Relaxed surfaces of Rh3Pt4As10P4 (P21/c)

Miller indices refer to the conventional cell with roughly a = 20.3 Å, b = 5.9 Å, c = 6.0 Å, beta = 94.0°. A slab's termination, or an adsorbate's site, needn't be the most stable one. Unless it was free, the lattice is the bulk crystal's, which may come from another functional.

A (100) slab (20 As, 8 P, 8 Pt and 6 Rh atoms), relaxed in r2SCAN with the first 20 atoms held:
42
Lattice="5.9358 0 0 0 5.9378 0 0 0 33.0962" pbc="T T F"
As 5.595 3.705 5.91
As 2.627 5.201 5.91
Pt 1.84 3.016 6.751
Pt 4.808 5.891 6.751
As 1.173 0.669 7.234
As 4.141 2.3 7.234
As 1.08 3.65 8.96
As 4.048 5.257 8.96
Pt 1.78 0.007 9.62
Pt 4.748 2.962 9.62
As 5.429 0.671 10.379
As 2.461 2.298 10.379
As 5.431 3.672 11.94
As 2.463 5.235 11.94
Rh 4.733 0 12.633
Rh 1.765 2.969 12.633
As 1.067 0.703 13.327
As 4.035 2.266 13.327
As 1.069 3.64 14.888
As 4.037 5.267 14.888
Pt 4.718 2.977 15.641
Pt 1.751 5.93 15.641
As 5.392 0.676 16.348
As 2.424 2.293 16.348
As 5.42 3.663 17.94
As 2.452 5.243 17.94
Pt 1.751 2.981 18.689
Pt 4.719 5.926 18.689
As 1.088 0.667 19.346
As 4.055 2.302 19.346
P 1.165 3.657 20.952
P 4.133 5.249 20.952
Rh 4.807 2.982 21.619
Rh 1.839 5.925 21.619
P 5.54 0.748 21.949
P 2.572 2.221 21.949
P 5.498 3.718 23.799
P 2.53 5.189 23.799
Rh 0.264 0.057 23.973
Rh 3.231 2.912 23.973
P 4.032 0.713 24.462
P 1.064 2.256 24.462

A (100) slab (20 As, 8 P, 8 Pt and 6 Rh atoms), relaxed in r2SCAN with the first 22 atoms held:
42
Lattice="5.9358 0 0 0 5.9378 0 0 0 33.0962" pbc="T T F"
P 4.071 0.713 6.122
P 1.103 2.256 6.122
Rh 0.302 0.058 6.615
Rh 3.27 2.911 6.615
P 5.537 3.717 6.793
P 2.569 5.19 6.793
P 5.581 0.752 8.639
P 2.613 2.217 8.639
Rh 4.845 2.982 8.968
Rh 1.877 5.925 8.968
P 1.212 3.656 9.626
P 4.18 5.25 9.626
As 1.088 0.676 11.249
As 4.056 2.293 11.249
Pt 1.756 2.981 11.91
Pt 4.724 5.926 11.91
As 5.423 3.663 12.65
As 2.455 5.244 12.65
As 5.391 0.672 14.246
As 2.423 2.297 14.246
Pt 4.718 2.976 14.949
Pt 1.75 5.931 14.949
As 1.07 3.644 15.706
As 4.038 5.263 15.706
As 1.048 0.705 17.258
As 4.016 2.264 17.258
Rh 4.713 0 17.971
Rh 1.745 2.969 17.971
As 5.421 3.674 18.612
As 2.453 5.233 18.612
As 5.427 0.695 20.205
As 2.459 2.274 20.205
Pt 1.767 0.02 20.968
Pt 4.735 2.949 20.968
As 1.072 3.65 21.609
As 4.04 5.257 21.609
As 1.154 0.671 23.353
As 4.122 2.298 23.353
Pt 1.823 3.017 23.827
Pt 4.791 5.89 23.827
As 5.578 3.705 24.666
As 2.61 5.202 24.666

A (100) slab with H added as an adsorbate (40 As, 1 H, 16 P, 16 Pt and 12 Rh atoms), relaxed in r2SCAN with the first 40 atoms held:
85
Lattice="5.9358 5.9378 0 -5.9358 5.9378 0 0 0 33.0962" pbc="T T F"
As -0.341 3.705 5.91
As -3.309 5.201 5.91
As 2.627 5.201 5.91
As -0.341 9.643 5.91
Pt 1.84 3.016 6.751
Pt -1.128 5.891 6.751
Pt 4.808 5.891 6.751
Pt 1.84 8.954 6.751
As -1.795 2.3 7.234
As -4.763 6.607 7.234
As 1.173 6.607 7.234
As -1.795 8.238 7.234
As 1.08 3.65 8.96
As -1.888 5.257 8.96
As 4.048 5.257 8.96
As 1.08 9.587 8.96
Pt -1.188 2.962 9.62
Pt -4.156 5.944 9.62
Pt 1.78 5.944 9.62
Pt -1.188 8.9 9.62
As -0.507 0.671 10.379
As -0.507 6.609 10.379
As -3.475 8.235 10.379
As 2.461 8.235 10.379
As -0.505 3.672 11.94
As -3.473 5.235 11.94
As 2.463 5.235 11.94
As -0.505 9.61 11.94
Rh 1.765 2.969 12.633
Rh -1.203 5.938 12.633
Rh 4.733 5.938 12.633
Rh 1.765 8.907 12.633
As -1.901 2.266 13.327
As -4.869 6.641 13.327
As 1.067 6.641 13.327
As -1.901 8.204 13.327
As 1.069 3.64 14.888
As -1.899 5.267 14.888
As 4.037 5.267 14.888
As 1.069 9.578 14.888
Pt -1.215 2.978 15.642
Pt -4.184 5.929 15.642
Pt 1.752 5.928 15.641
Pt -1.215 8.917 15.641
As -0.542 0.677 16.346
As -0.541 6.613 16.346
As -3.51 8.231 16.346
As 2.426 8.231 16.345
As -0.515 3.664 17.942
As -3.481 5.246 17.939
As 2.455 5.242 17.937
As -0.512 9.607 17.931
Pt 1.752 2.981 18.693
Pt -1.214 5.926 18.688
Pt 4.721 5.927 18.687
Pt 1.752 8.922 18.683
As -1.88 2.3 19.344
As -4.847 6.608 19.346
As 1.09 6.607 19.338
As -1.876 8.239 19.328
P 4.134 5.253 20.945
P 1.179 9.61 20.938
P 1.175 3.668 20.965
P -1.801 5.257 20.956
Rh -1.131 2.995 21.636
Rh -4.091 5.938 21.627
Rh 1.843 5.928 21.617
Rh -1.113 8.926 21.599
P -0.4 0.753 21.946
P -0.383 6.693 21.939
P -3.325 8.172 21.935
P 2.574 8.168 21.944
P -0.486 3.75 23.781
P -3.417 5.205 23.826
P 2.519 5.192 23.807
P -0.423 9.664 23.753
Rh -2.714 2.917 23.972
Rh -5.689 5.983 23.974
Rh 0.247 6 23.974
Rh -2.696 8.861 23.976
P 1.018 2.248 24.506
P -1.923 6.679 24.483
P 4.02 6.659 24.47
P 1.048 8.201 24.458
H 0.927 2.483 25.904

A (100) slab with H added as an adsorbate (40 As, 1 H, 16 P, 16 Pt and 12 Rh atoms), relaxed in r2SCAN with the first 44 atoms held:
85
Lattice="5.9358 5.9378 0 -5.9358 5.9378 0 0 0 33.0962" pbc="T T F"
P 1.103 2.256 6.122
P -1.865 6.651 6.122
P 4.071 6.651 6.122
P 1.103 8.194 6.122
Rh -2.666 2.911 6.615
Rh -5.634 5.995 6.615
Rh 0.302 5.995 6.615
Rh -2.666 8.849 6.615
P -0.399 3.717 6.793
P -3.367 5.19 6.793
P 2.569 5.19 6.793
P -0.399 9.655 6.793
P -0.355 0.752 8.639
P -0.355 6.689 8.639
P -3.323 8.155 8.639
P 2.613 8.155 8.639
Rh -1.091 2.982 8.968
Rh -4.059 5.925 8.968
Rh 1.877 5.925 8.968
Rh -1.091 8.92 8.968
P 1.212 3.656 9.626
P -1.756 5.25 9.626
P 4.18 5.25 9.626
P 1.212 9.594 9.626
As -1.88 2.293 11.249
As -4.848 6.614 11.249
As 1.088 6.614 11.249
As -1.88 8.231 11.249
Pt 1.756 2.981 11.91
Pt -1.212 5.926 11.91
Pt 4.724 5.926 11.91
Pt 1.756 8.919 11.91
As -0.513 3.663 12.65
As -3.481 5.244 12.65
As 2.455 5.244 12.65
As -0.513 9.601 12.65
As -0.545 0.672 14.246
As -0.545 6.61 14.246
As -3.513 8.235 14.246
As 2.423 8.235 14.246
Pt -1.218 2.976 14.949
Pt -4.186 5.931 14.949
Pt 1.75 5.931 14.949
Pt -1.218 8.913 14.949
As 1.069 3.644 15.706
As -1.901 5.261 15.702
As 4.037 5.263 15.706
As 1.068 9.582 15.704
As -1.922 2.263 17.258
As -4.889 6.644 17.266
As 1.043 6.647 17.255
As -1.924 8.201 17.256
Rh 1.747 2.97 17.971
Rh -1.222 5.937 17.957
Rh 4.715 5.939 17.97
Rh 1.747 8.909 17.965
As -0.513 3.673 18.608
As -3.486 5.237 18.637
As 2.45 5.24 18.611
As -0.514 9.612 18.604
As -0.508 0.694 20.205
As -0.501 6.651 20.175
As -3.476 8.218 20.205
As 2.466 8.222 20.196
Pt -1.198 2.956 20.968
Pt -4.166 5.961 20.994
Pt 1.766 5.967 20.952
Pt -1.206 8.894 20.962
As 1.073 3.662 21.601
As -1.877 5.278 21.571
As 4.035 5.265 21.611
As 1.063 9.587 21.598
As -1.825 2.302 23.348
As 1.152 6.607 23.312
As -4.839 6.681 23.316
As -1.827 8.257 23.348
Pt 1.81 3.051 23.839
Pt -1.131 5.91 23.834
Pt 4.769 5.9 23.84
Pt 1.794 8.92 23.844
As -3.361 5.215 24.516
As -0.374 3.722 24.688
As 2.593 5.222 24.692
As -0.376 9.643 24.676
H -3.599 5.503 25.984

A (100) slab with S added as an adsorbate (40 As, 16 P, 16 Pt, 12 Rh and 1 S atoms), relaxed in r2SCAN with the first 40 atoms held:
85
Lattice="5.9358 5.9378 0 -5.9358 5.9378 0 0 0 33.0962" pbc="T T F"
As -0.341 3.705 5.91
As -3.309 5.201 5.91
As 2.627 5.201 5.91
As -0.341 9.643 5.91
Pt 1.84 3.016 6.751
Pt -1.128 5.891 6.751
Pt 4.808 5.891 6.751
Pt 1.84 8.954 6.751
As -1.795 2.3 7.234
As -4.763 6.607 7.234
As 1.173 6.607 7.234
As -1.795 8.238 7.234
As 1.08 3.65 8.96
As -1.888 5.257 8.96
As 4.048 5.257 8.96
As 1.08 9.587 8.96
Pt -1.188 2.962 9.62
Pt -4.156 5.944 9.62
Pt 1.78 5.944 9.62
Pt -1.188 8.9 9.62
As -0.507 0.671 10.379
As -0.507 6.609 10.379
As -3.475 8.235 10.379
As 2.461 8.235 10.379
As -0.505 3.672 11.94
As -3.473 5.235 11.94
As 2.463 5.235 11.94
As -0.505 9.61 11.94
Rh 1.765 2.969 12.633
Rh -1.203 5.938 12.633
Rh 4.733 5.938 12.633
Rh 1.765 8.907 12.633
As -1.901 2.266 13.327
As -4.869 6.641 13.327
As 1.067 6.641 13.327
As -1.901 8.204 13.327
As 1.069 3.64 14.888
As -1.899 5.267 14.888
As 4.037 5.267 14.888
As 1.069 9.578 14.888
Pt -1.215 2.978 15.64
Pt -4.184 5.929 15.641
Pt 1.752 5.929 15.642
Pt -1.216 8.915 15.641
As -0.542 0.675 16.347
As -0.542 6.613 16.347
As -3.51 8.231 16.348
As 2.426 8.231 16.348
As -0.513 3.663 17.938
As -3.484 5.244 17.941
As 2.455 5.243 17.942
As -0.513 9.601 17.938
Pt 1.754 2.981 18.688
Pt -1.217 5.924 18.686
Pt 4.722 5.925 18.685
Pt 1.753 8.919 18.689
As -1.877 2.298 19.34
As -4.845 6.608 19.349
As 1.087 6.605 19.347
As -1.877 8.238 19.343
P 4.138 5.242 20.95
P 1.175 3.652 20.954
P -1.792 5.244 20.957
P 1.175 9.59 20.951
Rh -1.119 2.976 21.617
Rh -4.083 5.92 21.636
Rh 1.846 5.919 21.632
Rh -1.122 8.912 21.618
P -0.395 0.742 21.942
P -0.376 6.681 21.942
P 2.583 8.152 21.947
P -3.355 8.16 21.958
P -0.399 3.698 23.773
P -3.425 5.151 23.769
P 2.535 5.191 23.835
P -0.41 9.649 23.794
Rh -2.672 2.907 23.965
Rh -5.653 5.992 23.958
Rh 0.318 5.977 23.994
Rh -2.69 8.861 23.986
P 1.088 2.25 24.489
P -1.942 6.666 24.47
P 4.065 6.654 24.472
P 1.109 8.206 24.46
S -0.928 6.042 26.109
